Relaxed structures from a DFT study of interstitial H in amorphous In2O3

They can include metastable forms and reference structures, such as a clean host or a free molecule. Learned potentials proposed many of the starting structures, and made any amorphous part.

A periodic cell (HIn72O108, charge +1), relaxed in r2SCAN:
181
Lattice="13.4645 0 0 0 13.4645 0 0 0 13.4645" pbc="T T T"
O 0.56 4.259 0.133
In 7.102 0.008 0.242
O 8.418 1.66 0.231
O 2.819 1.979 0.166
In 0.962 0.747 0.282
In 7.714 5.095 0.331
In 13.457 6.36 0.307
In 10.419 1.006 0.397
In 4.743 3.002 0.53
H 13.144 8.864 0.515
In 10.358 7.618 0.644
O 4.226 7.934 0.632
O 5.593 11.93 0.603
In 3.902 13.398 0.56
O 11.456 5.855 0.734
In 8.968 10.599 0.684
In 3.339 6.047 0.945
In 6.36 7.816 0.944
O 12.391 0.268 0.958
O 2.014 12.501 0.954
O 11.388 2.869 1.11
O 12.665 8.231 1.071
O 9.958 12.477 1.208
O 8.472 6.949 1.337
O 5.973 5.766 1.471
O 12.989 10.916 1.627
O 10.24 9.371 1.826
O 2.025 9.218 1.902
O 3.483 4.147 1.982
O 1.28 5.952 2.059
O 0.939 1.774 2.234
O 6.028 2.977 2.246
In 1.363 3.831 2.156
O 8.828 4.364 2.151
O 7.223 0.402 2.32
In 10.979 4.596 2.284
In 8.134 2.436 2.417
O 4.005 0.784 2.495
In 1.671 11.2 2.547
In 11.73 12.323 2.456
O 5.91 9.018 2.631
In 5.944 11.105 2.554
O 8.044 11.042 2.662
O 10.001 1.321 2.757
In 12.287 1.801 2.78
In 3.878 8.805 2.935
In 12.442 9.267 2.934
O 3.851 10.978 3.067
In 5.192 4.924 3.193
O 3.773 6.672 3.161
In 8.889 12.979 3.223
O 12.752 3.825 3.296
In 8.484 6.268 3.352
In 5.67 1.228 3.662
In 2.379 1.203 3.796
O 10.502 5.934 3.797
In 1.802 6.929 3.843
O 12.554 0.109 3.881
In 9.265 9.745 3.913
O 10.432 11.643 3.981
O 1.93 12.661 4.127
O 13.447 7.833 4.157
O 0.131 10.693 4.217
O 5.925 12.455 4.252
O 6.874 5.625 4.43
O 8.174 8.069 4.353
O 7.381 2.217 4.502
O 1.838 3.097 4.499
O 11.083 8.967 4.469
O 2.651 8.808 4.801
In 3.882 12.102 4.858
O 4.879 3.873 4.962
O 4.158 0.801 5.196
In 11.601 7.104 5.172
In 0.031 3.893 5.301
O 1.602 5.56 5.443
In 0.114 12.552 5.385
O 8.59 13.172 5.368
O 5.622 9.976 5.612
In 6.878 4.021 5.733
In 6.726 8.184 5.767
In 0.65 9.346 5.762
In 3.115 4.111 5.941
In 6.917 11.663 5.917
O 8.621 10.513 5.994
In 10.272 12.059 6.072
O 11.992 2.7 6.156
O 12.458 5.439 6.207
In 8.418 1.529 6.335
O 1.208 0.57 6.439
O 8.924 3.545 6.385
O 5.002 7.324 6.581
In 3.866 9.166 6.606
In 10.738 4.346 6.772
O 10.07 6.539 6.779
O 12.833 7.989 6.813
O 3.428 11.487 6.774
O 11.966 13.103 6.762
O 6.54 2.289 7.132
In 4.774 1.129 7.169
O 0.54 11.065 7.191
In 1.128 6.515 7.272
O 3.585 2.773 7.41
O 1.935 8.504 7.362
In 13.083 1.507 7.531
O 10.833 10.726 7.535
O 6.878 5.163 7.628
O 6.187 12.738 7.571
O 7.708 8.353 7.651
O 2.951 5.429 7.809
In 1.965 12.732 7.94
O 0.738 3.413 8
O 8.955 0.658 8.145
In 8.454 6.507 8.101
In 4.947 6.07 8.25
In 9.103 9.817 8.159
In 11.591 7.118 8.262
O 4.587 9.615 8.538
In 12.297 11.76 8.562
O 3.797 0.144 8.749
O 10.961 5.041 8.79
In 4.654 11.631 8.752
In 6.819 3.342 8.93
O 13.462 6.401 9.03
In 1.241 9.627 9.006
O 0.26 13.416 9.02
In 2.715 3.645 9.062
O 12.014 2.189 9.308
O 10.344 8.393 9.314
In 7.397 13.195 9.38
In 12.928 4.247 9.473
O 2.419 11.303 9.522
O 8.537 11.309 9.54
O 5.105 4.314 9.589
In 10.098 1.441 9.741
O 12.851 10.083 9.832
O 8.736 3.211 9.908
O 6.379 1.613 10.104
O 8.381 6.293 10.136
O 11.208 12.91 10.069
O 4.833 6.826 10.171
O 2.258 8.355 10.313
In 4.381 8.781 10.412
O 5.739 12.292 10.507
O 3.143 2.413 10.647
O 1.416 4.669 10.579
In 9.863 4.924 10.723
In 12.839 0.697 10.811
In 4.531 0.861 10.837
O 6.439 9.287 10.795
In 1.115 6.759 10.902
O 8.668 0.486 11.01
In 11.517 8.871 11.051
O 11.878 4.643 11.247
In 9.642 12.007 11.169
In 5.336 5.285 11.492
In 7.871 7.962 11.451
In 2.192 11.558 11.588
In 7.868 2.478 11.802
O 12.828 7.438 11.836
O 11.091 1.607 11.934
O 3.912 10.121 12.038
O 3.353 13.126 12.017
O 0.366 2.046 12.106
O 0.369 12.772 12.062
In 2.09 3.388 12.187
O 9.851 8.058 12.155
In 6.093 10.819 12.174
O 10.956 10.684 12.27
O 9.103 4.198 12.508
O 6.719 6.597 12.525
O 1.001 10.107 12.541
O 6.37 3.754 12.63
In 12.226 3.336 12.742
O 8.053 11.868 12.663
O 3.777 4.676 12.78
O 5.471 1.135 13.019
O 1.88 6.943 12.952
In 12.813 11.286 13.025
In 2.558 8.947 13.306
O 7.377 9.375 13.385

A periodic cell (HIn72O108, charge +1), relaxed in HSE06:
181
Lattice="13.4645 0 0 0 13.4645 0 0 0 13.4645" pbc="T T T"
O 0.544 4.266 0.116
In 7.088 0.011 0.246
O 8.404 1.65 0.217
O 2.816 1.989 0.161
In 0.952 0.746 0.283
In 7.704 5.098 0.33
In 13.434 6.37 0.312
In 10.4 1.015 0.412
In 4.74 3.015 0.526
In 10.325 7.641 0.64
O 4.221 7.887 0.568
H 13.191 8.877 0.57
O 5.584 11.942 0.614
In 3.901 13.42 0.552
In 8.906 10.61 0.721
O 11.441 5.904 0.75
In 3.314 6.046 0.938
In 6.329 7.81 0.935
O 12.381 0.31 0.989
O 2.024 12.533 0.97
O 11.378 2.887 1.093
O 12.681 8.25 1.095
O 9.952 12.477 1.211
O 8.455 6.95 1.333
O 5.975 5.767 1.472
O 12.987 10.931 1.623
O 10.198 9.384 1.803
O 2.067 9.267 1.879
O 3.469 4.158 1.972
In 1.349 3.834 2.114
O 8.823 4.353 2.126
O 1.254 5.938 2.071
O 0.943 1.793 2.223
O 6.009 2.969 2.248
O 7.229 0.406 2.319
In 10.962 4.604 2.26
In 8.116 2.445 2.424
In 11.719 12.326 2.439
O 4.009 0.785 2.494
In 1.689 11.228 2.549
O 5.849 9.037 2.594
In 5.917 11.111 2.56
O 9.98 1.327 2.74
O 8.019 11.052 2.688
In 12.285 1.793 2.751
In 12.476 9.278 2.947
In 3.849 8.812 2.973
O 3.745 6.682 3.138
O 3.837 10.985 3.122
In 5.189 4.924 3.184
In 8.89 12.984 3.22
O 12.725 3.804 3.277
In 8.479 6.283 3.341
In 5.673 1.211 3.652
In 2.387 1.223 3.763
O 10.491 5.954 3.759
O 12.543 0.106 3.864
In 1.795 6.891 3.861
In 9.263 9.74 3.91
O 10.426 11.639 3.967
O 1.926 12.698 4.122
O 0.004 7.841 4.156
O 0.166 10.692 4.221
O 5.913 12.455 4.259
O 6.906 5.555 4.376
O 8.139 8.081 4.351
O 11.081 8.944 4.424
O 7.359 2.207 4.505
O 1.824 3.083 4.519
O 2.661 8.772 4.831
In 3.869 12.137 4.875
O 4.865 3.948 4.984
In 11.608 7.093 5.144
O 4.167 0.821 5.195
In 0.008 3.881 5.262
In 0.112 12.567 5.375
O 8.607 13.182 5.365
O 1.59 5.547 5.474
In 6.878 4.018 5.728
O 5.632 9.997 5.654
In 6.765 8.258 5.827
In 0.665 9.343 5.772
In 3.099 4.091 5.947
In 6.923 11.684 5.914
O 8.612 10.521 5.982
In 10.278 12.054 6.05
O 12.41 5.408 6.131
O 12.027 2.696 6.192
In 8.397 1.524 6.34
O 8.934 3.521 6.365
O 1.196 0.545 6.471
O 5.058 7.359 6.634
In 3.881 9.169 6.625
O 11.966 13.086 6.746
In 10.738 4.323 6.77
O 10.077 6.527 6.787
O 12.859 7.947 6.788
O 3.43 11.496 6.774
O 6.527 2.294 7.134
In 4.762 1.139 7.17
O 0.542 11.058 7.178
In 1.175 6.532 7.294
O 3.579 2.776 7.422
O 1.945 8.518 7.379
O 10.827 10.744 7.523
In 13.091 1.494 7.557
O 6.903 5.157 7.623
O 6.195 12.739 7.573
O 7.766 8.365 7.677
O 2.971 5.42 7.817
In 1.956 12.713 7.946
O 0.74 3.373 8.072
In 8.466 6.501 8.095
O 8.922 0.672 8.154
In 11.61 7.092 8.238
In 9.138 9.825 8.185
In 4.967 6.053 8.256
O 4.567 9.641 8.558
In 12.304 11.749 8.55
O 3.798 0.142 8.741
In 4.663 11.647 8.746
O 10.982 5.018 8.777
In 6.828 3.325 8.93
O 0.009 6.38 9.013
In 1.259 9.626 9.03
O 0.252 13.395 9.032
In 2.689 3.637 9.063
O 12 2.16 9.323
O 10.406 8.394 9.29
In 7.401 13.185 9.393
In 12.922 4.234 9.486
O 2.41 11.309 9.53
O 5.158 4.326 9.6
O 8.556 11.305 9.556
In 10.094 1.415 9.735
O 12.866 10.076 9.809
O 8.731 3.193 9.911
O 6.381 1.606 10.118
O 8.443 6.314 10.124
O 11.204 12.898 10.057
O 4.847 6.824 10.166
O 2.266 8.33 10.312
In 4.395 8.771 10.409
O 5.746 12.281 10.5
O 3.165 2.435 10.646
O 1.413 4.676 10.594
In 9.86 4.894 10.708
In 12.826 0.669 10.82
In 4.531 0.87 10.831
O 6.448 9.27 10.815
In 1.106 6.756 10.912
O 8.676 0.475 11.005
In 11.521 8.868 11.037
O 11.857 4.599 11.245
In 9.652 12.006 11.18
In 5.33 5.286 11.498
In 7.873 7.945 11.451
In 2.213 11.569 11.587
In 7.86 2.484 11.805
O 12.818 7.436 11.824
O 11.102 1.571 11.958
O 3.926 10.115 12.024
O 3.37 13.13 12.012
O 0.376 2.029 12.1
O 0.366 12.767 12.087
In 2.091 3.385 12.181
O 9.834 8.113 12.161
O 11.009 10.693 12.216
In 6.094 10.81 12.175
O 9.068 4.207 12.485
O 6.727 6.586 12.516
O 1.046 10.119 12.534
O 6.359 3.754 12.636
In 12.237 3.298 12.73
O 8.05 11.87 12.676
O 3.77 4.68 12.777
O 5.465 1.139 13.03
O 1.845 6.953 12.969
In 12.839 11.245 13.011
In 2.579 8.941 13.296
O 7.334 9.389 13.412

A periodic cell (HIn72O108, charge +1), relaxed in r2SCAN:
181
Lattice="13.4645 0 0 0 13.4645 0 0 0 13.4645" pbc="T T T"
O 0.595 4.309 0.072
O 8.399 1.689 0.245
O 2.84 1.953 0.216
In 7.105 0.028 0.256
In 7.801 5.128 0.316
In 13.426 6.632 0.301
In 0.888 0.622 0.359
In 10.407 1.065 0.425
O 4.333 7.722 0.408
In 4.739 3.004 0.549
In 3.907 13.434 0.544
In 10.451 7.744 0.605
O 5.588 11.959 0.6
In 8.918 10.652 0.732
O 11.525 5.939 0.768
O 12.533 8.536 0.804
In 3.22 6.031 0.889
In 6.397 7.829 0.929
O 2.079 12.46 0.962
O 12.346 0.413 1.094
O 11.382 2.947 1.115
O 8.594 7.003 1.247
O 9.936 12.527 1.211
O 6.308 5.859 1.731
O 13.09 11.014 1.684
O 10.209 9.478 1.848
O 2.152 9.224 1.939
O 3.457 4.199 1.999
O 1.258 6.013 2.008
In 1.294 3.866 2.086
O 8.841 4.387 2.148
O 0.944 1.8 2.242
O 7.199 0.432 2.339
O 6.002 3.021 2.271
In 10.992 4.668 2.28
In 8.117 2.477 2.421
In 11.722 12.349 2.44
O 4.042 0.775 2.509
O 5.843 9.11 2.5
In 1.696 11.219 2.601
In 5.912 11.193 2.569
O 8.008 11.098 2.69
O 9.974 1.375 2.777
In 12.263 1.838 2.815
In 12.464 9.25 2.807
O 3.79 6.724 3.129
In 3.924 8.859 3.138
In 5.171 4.983 3.205
O 3.837 11.016 3.17
In 8.884 13.021 3.242
O 12.781 3.863 3.303
In 8.392 6.295 3.254
In 2.4 1.253 3.746
In 5.675 1.272 3.698
O 10.425 5.928 3.819
In 1.812 6.91 3.822
O 12.523 0.129 3.913
In 9.293 9.769 3.902
O 10.429 11.678 3.983
O 13.459 7.834 4.079
O 1.924 12.732 4.144
O 8.127 8.128 4.226
O 0.18 10.706 4.228
O 5.908 12.473 4.312
O 11.136 8.987 4.407
O 7.385 2.267 4.513
O 1.854 3.083 4.556
O 6.862 5.788 4.59
O 2.643 8.765 4.864
In 3.856 12.185 4.918
O 4.899 3.904 4.954
In 11.597 7.109 5.104
O 4.162 0.858 5.227
In 0.052 3.868 5.327
O 1.635 5.558 5.426
In 0.111 12.571 5.383
O 8.574 13.183 5.381
O 5.628 9.848 5.568
In 6.71 7.984 5.693
In 0.645 9.331 5.721
In 6.889 4.059 5.752
In 6.889 11.577 5.916
In 3.138 4.092 5.956
O 8.642 10.523 5.988
In 10.261 12.08 6.074
O 11.985 2.692 6.159
O 12.464 5.447 6.17
In 8.416 1.531 6.35
O 8.909 3.547 6.419
O 1.189 0.545 6.513
O 4.961 7.277 6.636
In 10.73 4.356 6.71
O 10.075 6.531 6.736
In 3.898 9.144 6.651
O 12.865 7.976 6.771
O 3.441 11.47 6.809
O 11.966 13.098 6.79
O 6.553 2.294 7.145
In 4.81 1.123 7.203
In 1.152 6.502 7.243
O 0.534 11.045 7.195
O 3.65 2.788 7.445
O 1.958 8.48 7.397
O 10.821 10.723 7.525
In 13.044 1.472 7.564
O 6.88 5.175 7.647
O 7.694 8.322 7.571
O 6.196 12.688 7.58
O 2.934 5.389 7.83
O 0.725 3.376 7.962
In 1.959 12.739 7.992
In 8.484 6.516 8.098
In 9.076 9.801 8.109
O 8.973 0.653 8.159
In 11.617 7.064 8.192
In 4.925 6.038 8.304
O 4.551 9.603 8.599
In 12.253 11.761 8.578
O 3.807 0.138 8.768
O 10.954 5.022 8.757
In 4.655 11.625 8.78
In 6.864 3.36 8.935
In 1.163 9.7 8.872
O 0.019 6.344 8.988
In 2.666 3.597 9.055
O 0.248 13.354 9.11
O 10.3 8.314 9.204
O 12.03 2.136 9.341
In 12.887 4.18 9.434
In 7.43 13.175 9.385
O 2.397 11.285 9.546
O 5.183 4.345 9.647
O 8.548 11.271 9.55
In 10.107 1.433 9.781
O 12.814 10.052 9.811
O 8.757 3.2 9.927
O 6.4 1.613 10.095
O 8.339 6.249 10.122
O 11.174 12.884 10.085
O 4.513 6.783 10.227
O 2.054 8.448 10.402
In 4.444 8.775 10.467
O 5.758 12.284 10.517
O 3.165 2.404 10.646
O 1.378 4.564 10.571
In 9.874 4.939 10.723
In 4.563 0.864 10.839
O 6.487 9.247 10.773
In 12.809 0.543 10.939
In 1.064 6.607 10.893
In 11.439 8.794 10.943
O 8.673 0.465 11.033
O 11.884 4.604 11.222
H 1.64 8.971 11.162
In 9.652 11.962 11.2
In 5.311 5.301 11.536
In 7.902 7.927 11.46
In 2.121 11.636 11.6
O 12.81 7.415 11.713
In 7.85 2.49 11.81
O 11.11 1.595 11.961
O 3.99 10.125 12.04
O 3.327 13.159 11.999
O 9.881 7.874 12.07
O 0.379 1.918 12.18
In 2.083 3.297 12.207
O 10.927 10.543 12.234
In 6.138 10.814 12.161
O 0.203 12.514 12.241
O 1.21 9.925 12.37
O 9.13 4.179 12.496
O 6.718 6.579 12.53
O 6.38 3.786 12.692
O 8.044 11.881 12.673
In 12.275 3.341 12.753
O 3.754 4.635 12.789
O 1.863 7.005 12.899
O 5.484 1.149 12.991
In 12.862 10.64 13.101
O 7.411 9.375 13.347
In 2.748 8.965 13.414

A periodic cell (HIn72O108, charge +1), relaxed in HSE06:
181
Lattice="13.4645 0 0 0 13.4645 0 0 0 13.4645" pbc="T T T"
O 0.577 4.296 0.049
O 8.395 1.675 0.23
O 2.85 1.964 0.195
In 7.092 0.03 0.264
In 0.884 0.628 0.348
In 7.748 5.125 0.321
In 13.403 6.656 0.318
In 10.394 1.057 0.435
O 4.289 7.766 0.449
In 4.739 3.024 0.54
In 3.906 13.449 0.542
In 10.401 7.75 0.633
O 5.583 11.964 0.627
O 11.5 5.974 0.784
O 12.505 8.541 0.829
In 8.844 10.657 0.769
In 3.244 6.034 0.899
In 6.355 7.816 0.941
O 2.077 12.497 0.983
O 12.343 0.405 1.09
O 11.385 2.939 1.092
O 9.928 12.518 1.228
O 8.522 6.987 1.298
O 6.1 5.796 1.548
O 13.08 11.019 1.694
O 10.131 9.469 1.835
O 2.139 9.276 1.916
In 1.283 3.868 2.028
O 3.431 4.189 1.988
O 1.242 6.002 2.008
O 8.831 4.38 2.126
O 0.948 1.813 2.223
In 10.981 4.65 2.243
O 7.219 0.437 2.337
O 5.991 2.996 2.265
In 8.109 2.479 2.43
In 11.71 12.346 2.438
O 4.038 0.774 2.51
O 5.817 9.081 2.547
In 1.706 11.247 2.606
In 5.891 11.16 2.583
O 7.985 11.098 2.73
O 9.969 1.375 2.763
In 12.27 1.823 2.788
In 12.516 9.243 2.811
O 3.76 6.71 3.122
In 3.876 8.839 3.105
In 5.185 4.961 3.186
O 3.829 11 3.206
In 8.887 13.021 3.24
O 12.768 3.836 3.274
In 8.466 6.301 3.303
In 5.68 1.242 3.683
In 2.404 1.264 3.72
O 10.47 5.922 3.791
In 1.81 6.859 3.84
O 12.525 0.122 3.895
In 9.296 9.76 3.904
O 10.422 11.67 3.979
O 0.027 7.836 4.083
O 1.931 12.755 4.144
O 0.21 10.703 4.239
O 8.148 8.109 4.313
O 11.14 8.949 4.346
O 5.902 12.472 4.302
O 6.898 5.646 4.432
O 7.367 2.242 4.513
O 1.835 3.044 4.599
O 2.663 8.738 4.879
In 3.856 12.198 4.926
O 4.881 3.962 4.976
In 11.626 7.1 5.094
O 4.181 0.86 5.228
In 0.03 3.859 5.283
In 0.116 12.577 5.375
O 8.6 13.197 5.382
O 1.624 5.535 5.454
In 6.889 4.047 5.73
In 0.673 9.322 5.724
O 5.641 9.937 5.652
In 6.76 8.166 5.79
In 6.917 11.649 5.919
In 3.124 4.062 5.961
O 8.627 10.532 5.99
O 12.438 5.419 6.117
In 10.273 12.073 6.058
O 12.017 2.692 6.188
In 8.406 1.536 6.356
O 8.928 3.534 6.378
O 1.177 0.521 6.534
In 10.739 4.338 6.716
O 10.092 6.526 6.746
O 5.045 7.339 6.67
In 3.902 9.16 6.659
O 12.891 7.943 6.754
O 3.437 11.488 6.808
O 11.972 13.082 6.773
O 6.547 2.303 7.145
In 4.801 1.134 7.203
O 0.543 11.027 7.19
In 1.187 6.507 7.263
O 1.972 8.48 7.407
O 3.643 2.787 7.461
O 10.823 10.74 7.514
In 13.051 1.461 7.578
O 6.908 5.172 7.621
O 7.756 8.347 7.64
O 6.202 12.714 7.588
O 2.961 5.386 7.828
O 0.728 3.34 8.029
In 1.957 12.727 7.994
In 8.497 6.504 8.082
O 8.942 0.672 8.167
In 11.633 7.056 8.187
In 9.12 9.82 8.151
In 4.95 6.035 8.289
O 4.534 9.634 8.607
In 12.263 11.753 8.571
O 10.975 5.006 8.745
O 3.807 0.138 8.762
In 4.666 11.646 8.768
In 6.87 3.344 8.931
In 1.174 9.704 8.874
O 0.026 6.329 8.978
In 2.644 3.593 9.054
O 0.243 13.341 9.111
O 10.374 8.335 9.21
O 12.013 2.115 9.342
In 12.881 4.166 9.442
In 7.429 13.176 9.403
O 2.387 11.291 9.546
O 5.242 4.375 9.642
O 8.57 11.284 9.564
In 10.103 1.408 9.772
O 12.828 10.049 9.787
O 8.75 3.183 9.927
O 6.397 1.61 10.107
O 8.421 6.281 10.105
O 11.175 12.877 10.075
O 4.561 6.8 10.203
O 2.035 8.431 10.402
In 4.479 8.781 10.455
O 5.764 12.274 10.51
O 3.19 2.432 10.645
O 1.378 4.577 10.579
In 9.867 4.898 10.71
In 4.56 0.871 10.843
O 6.508 9.256 10.793
In 12.803 0.527 10.932
In 1.039 6.605 10.909
O 8.682 0.459 11.028
In 11.454 8.812 10.961
H 1.634 8.961 11.149
O 11.86 4.555 11.217
In 9.661 11.967 11.212
In 7.903 7.917 11.45
In 5.306 5.306 11.531
In 2.129 11.641 11.584
O 12.789 7.401 11.72
In 7.842 2.494 11.814
O 11.122 1.559 11.979
O 3.99 10.104 12.025
O 3.353 13.139 11.998
O 9.847 7.997 12.117
O 0.393 1.905 12.161
In 2.09 3.306 12.198
O 10.997 10.585 12.189
In 6.125 10.812 12.175
O 0.228 12.531 12.239
O 1.204 9.951 12.366
O 9.074 4.205 12.48
O 6.718 6.586 12.499
In 12.288 3.297 12.733
O 6.358 3.772 12.67
O 8.042 11.881 12.687
O 3.748 4.656 12.78
O 1.837 7.006 12.917
O 5.48 1.143 13.003
In 12.876 10.682 13.109
In 2.716 8.966 13.396
O 7.33 9.399 13.404

A periodic cell (HIn72O108, charge +1), relaxed in r2SCAN:
181
Lattice="13.4645 0 0 0 13.4645 0 0 0 13.4645" pbc="T T T"
O 0.572 4.312 0.131
O 2.796 1.964 0.181
In 0.921 0.749 0.287
O 8.452 1.638 0.256
In 7.714 5.095 0.335
In 13.401 6.451 0.348
In 7.118 13.461 0.273
In 10.457 0.956 0.358
In 4.734 3.002 0.546
O 11.416 5.614 0.539
O 4.156 7.943 0.641
O 5.593 11.937 0.629
In 3.904 13.408 0.572
In 10.395 7.566 0.739
In 8.86 10.578 0.731
O 12.368 13.428 0.739
In 3.285 6.039 0.939
O 2.003 12.486 0.918
In 6.306 7.796 0.951
O 12.398 8.073 1.143
O 11.437 2.736 1.157
O 8.467 6.929 1.344
O 9.877 12.498 1.258
O 5.969 5.75 1.471
O 13.024 10.883 1.694
O 10.119 9.406 1.848
O 1.972 9.237 1.871
O 3.458 4.131 1.983
In 1.319 3.824 2.126
O 1.282 5.958 2.074
O 0.834 1.761 2.228
O 8.838 4.344 2.159
In 10.979 4.578 2.248
O 7.22 0.415 2.349
O 6.026 2.978 2.265
In 8.143 2.425 2.434
In 11.681 12.256 2.445
O 4.001 0.79 2.497
O 5.886 8.999 2.645
In 5.921 11.09 2.582
In 1.659 11.214 2.55
O 8.004 11.051 2.734
O 10.006 1.327 2.877
In 3.843 8.796 2.872
In 12.547 9.152 2.862
In 12.196 1.83 2.963
O 3.792 6.652 3.15
O 3.832 10.978 3.071
In 5.185 4.918 3.194
O 12.735 3.851 3.316
In 8.872 12.979 3.267
In 8.489 6.263 3.354
In 2.359 1.216 3.749
In 5.664 1.24 3.675
O 10.533 5.982 3.724
O 12.582 0.047 3.816
In 1.846 6.884 3.873
In 9.322 9.729 3.894
O 10.421 11.647 4.017
O 1.933 12.684 4.105
O 0.042 7.796 4.216
O 0.181 10.68 4.266
O 5.915 12.453 4.281
O 6.884 5.616 4.432
O 8.232 8.06 4.385
O 11.167 8.984 4.434
O 7.384 2.208 4.525
O 1.831 3.085 4.483
O 2.695 8.793 4.758
In 3.872 12.126 4.855
O 4.886 3.867 4.971
O 4.15 0.821 5.196
In 11.599 7.116 5.17
In 0.051 3.905 5.313
In 0.13 12.534 5.359
O 8.596 13.152 5.416
O 1.619 5.519 5.462
O 5.68 9.961 5.649
In 6.887 4.013 5.736
In 6.787 8.176 5.793
In 0.645 9.305 5.756
In 3.12 4.061 5.95
In 6.951 11.654 5.923
O 11.992 2.677 6.089
O 8.666 10.499 6.058
In 10.287 12.019 6.107
O 12.453 5.44 6.201
O 1.203 0.552 6.422
In 8.43 1.521 6.355
O 8.934 3.539 6.384
In 3.909 9.13 6.541
O 5.056 7.309 6.587
O 11.997 13.082 6.737
In 10.745 4.339 6.759
O 10.074 6.552 6.776
O 12.829 7.983 6.846
O 3.428 11.494 6.767
O 6.551 2.284 7.147
In 4.801 1.116 7.161
In 1.119 6.47 7.277
O 1.976 8.429 7.271
O 0.572 11.009 7.299
O 3.569 2.731 7.425
In 13.084 1.512 7.502
O 6.887 5.143 7.644
O 10.898 10.724 7.614
O 6.209 12.717 7.584
O 7.741 8.342 7.696
O 2.966 5.407 7.811
O 0.73 3.424 7.946
In 1.997 12.777 7.943
In 8.466 6.477 8.11
O 8.972 0.657 8.17
In 9.141 9.806 8.196
In 4.953 6.055 8.25
In 11.592 7.103 8.285
O 4.423 9.597 8.548
In 12.354 11.816 8.568
In 4.671 11.614 8.745
O 3.834 0.15 8.751
O 10.936 5.032 8.772
In 6.824 3.329 8.947
In 1.471 9.646 8.877
O 13.458 6.359 9.023
O 0.283 13.454 9.016
In 2.728 3.637 9.074
O 12.014 2.183 9.27
O 10.423 8.427 9.368
In 7.421 13.17 9.398
In 12.922 4.222 9.454
O 2.454 11.367 9.533
O 5.094 4.289 9.593
O 8.565 11.293 9.566
In 10.105 1.445 9.775
O 8.73 3.201 9.926
O 13.047 10.03 9.954
O 6.406 1.603 10.129
O 11.247 12.904 10.083
O 8.412 6.317 10.152
O 4.856 6.808 10.171
O 2.25 8.323 10.28
In 4.374 8.751 10.439
O 5.755 12.268 10.495
O 1.412 4.645 10.562
O 3.119 2.391 10.661
In 9.853 4.907 10.732
In 12.847 0.74 10.828
In 4.554 0.878 10.833
O 6.415 9.297 10.78
H 0.061 10.155 10.817
In 1.088 6.736 10.893
O 8.685 0.456 11.033
O 11.862 4.612 11.2
In 11.421 8.793 11.202
In 9.674 11.985 11.192
In 5.321 5.262 11.5
In 7.825 7.963 11.475
In 2.227 11.615 11.597
In 7.866 2.459 11.832
O 12.789 7.382 11.799
O 11.078 1.656 11.913
O 3.875 10.105 12.047
O 0.429 12.794 11.996
O 3.46 13.108 12.028
O 0.315 2.088 12.157
In 2.062 3.384 12.2
O 11.047 10.695 12.221
In 6.054 10.825 12.183
O 9.758 8.078 12.272
O 0.934 10.143 12.367
O 9.088 4.176 12.516
O 6.686 6.586 12.531
O 6.361 3.747 12.64
O 8.052 11.845 12.673
In 12.184 3.447 12.81
O 3.755 4.671 12.783
O 1.836 6.952 12.934
O 5.496 1.148 13.05
In 12.839 11.379 13.124
In 2.449 8.957 13.278
O 7.263 9.38 13.398
